Relaxed structures: Zr4GaSi

In Zr4GaSi, every Zr atom was replaced by Ti, Nb or Hf. Each began in the structure of Zr4GaSi, and the atoms and the lattice relaxed within its symmetry.

Zr4GaSi (I422), relaxed in HSEsol+SOC (our DFT code):
{"group": "I422", "cell": {"a": 6.614, "c": 5.312}, "sites": [["Ga", "2a", 0, 0, 0], ["Si", "2b", 0, 0, 0.5], ["Zr", "8j", 0.1549, 0.3451, 0.75]]}

Ti4GaSi (I422), relaxed in HSE06 (our DFT code):
{"group": "I422", "cell": {"a": 6.202, "c": 4.941}, "sites": [["Ga", "2a", 0, 0, 0], ["Si", "2b", 0, 0, 0.5], ["Ti", "8j", 0.151, 0.349, 0.75]]}

Ti4GaSi (I422), relaxed in HSEsol+SOC (our DFT code):
{"group": "I422", "cell": {"a": 6.149, "c": 4.907}, "sites": [["Ga", "2a", 0, 0, 0], ["Si", "2b", 0, 0, 0.5], ["Ti", "8j", 0.1508, 0.3492, 0.75]]}

Nb4GaSi (I422), relaxed in PBEsol (our DFT code):
{"group": "I422", "cell": {"a": 6.179, "c": 5.134}, "sites": [["Ga", "2a", 0, 0, 0], ["Nb", "8j", 0.1589, 0.3411, 0.75], ["Si", "2b", 0, 0, 0.5]]}

Nb4GaSi (I422), relaxed in BEEF-vdW (VASP):
{"group": "I422", "cell": {"a": 6.244, "c": 5.182}, "sites": [["Ga", "2a", 0, 0, 0], ["Nb", "8j", 0.1591, 0.3409, 0.75], ["Si", "2b", 0, 0, 0.5]]}

Nb4GaSi (I422), relaxed in HSE06 (our DFT code):
{"group": "I422", "cell": {"a": 6.22, "c": 5.127}, "sites": [["Ga", "2a", 0, 0, 0], ["Nb", "8j", 0.1601, 0.3399, 0.75], ["Si", "2b", 0, 0, 0.5]]}

Nb4GaSi (I422), relaxed in HSEsol+SOC (our DFT code):
{"group": "I422", "cell": {"a": 6.183, "c": 5.094}, "sites": [["Ga", "2a", 0, 0, 0], ["Nb", "8j", 0.16, 0.34, 0.75], ["Si", "2b", 0, 0, 0.5]]}

Hf4GaSi (I422), relaxed in HSEsol+SOC (our DFT code):
{"group": "I422", "cell": {"a": 6.595, "c": 5.185}, "sites": [["Ga", "2a", 0, 0, 0], ["Hf", "8j", 0.1548, 0.3452, 0.75], ["Si", "2b", 0, 0, 0.5]]}

Nb4GaSi (I422), held on the lattice of Zr4GaSi, relaxed in r2SCAN (our DFT code):
{"group": "I422", "cell": {"a": 6.662, "c": 5.375}, "sites": [["Ga", "2a", 0, 0, 0], ["Nb", "8j", 0.1638, 0.3362, 0.75], ["Si", "2b", 0, 0, 0.5]]}

Nb4GaSi (I422), held on the lattice of Zr4GaSi, relaxed in PBEsol (our DFT code):
{"group": "I422", "cell": {"a": 6.578, "c": 5.345}, "sites": [["Ga", "2a", 0, 0, 0], ["Nb", "8j", 0.1622, 0.3378, 0.75], ["Si", "2b", 0, 0, 0.5]]}

Nb4GaSi (I422), held on the lattice of Zr4GaSi, relaxed in BEEF-vdW (VASP):
{"group": "I422", "cell": {"a": 6.666, "c": 5.394}, "sites": [["Ga", "2a", 0, 0, 0], ["Nb", "8j", 0.1626, 0.3374, 0.75], ["Si", "2b", 0, 0, 0.5]]}

Nb4GaSi (I422), held on the lattice of Zr4GaSi, relaxed in HSE06 (our DFT code):
{"group": "I422", "cell": {"a": 6.674, "c": 5.341}, "sites": [["Ga", "2a", 0, 0, 0], ["Nb", "8j", 0.1651, 0.3349, 0.75], ["Si", "2b", 0, 0, 0.5]]}

Nb4GaSi (I422), held on the lattice of Zr4GaSi, relaxed in HSEsol+SOC (our DFT code):
{"group": "I422", "cell": {"a": 6.614, "c": 5.312}, "sites": [["Ga", "2a", 0, 0, 0], ["Nb", "8j", 0.1641, 0.3359, 0.75], ["Si", "2b", 0, 0, 0.5]]}
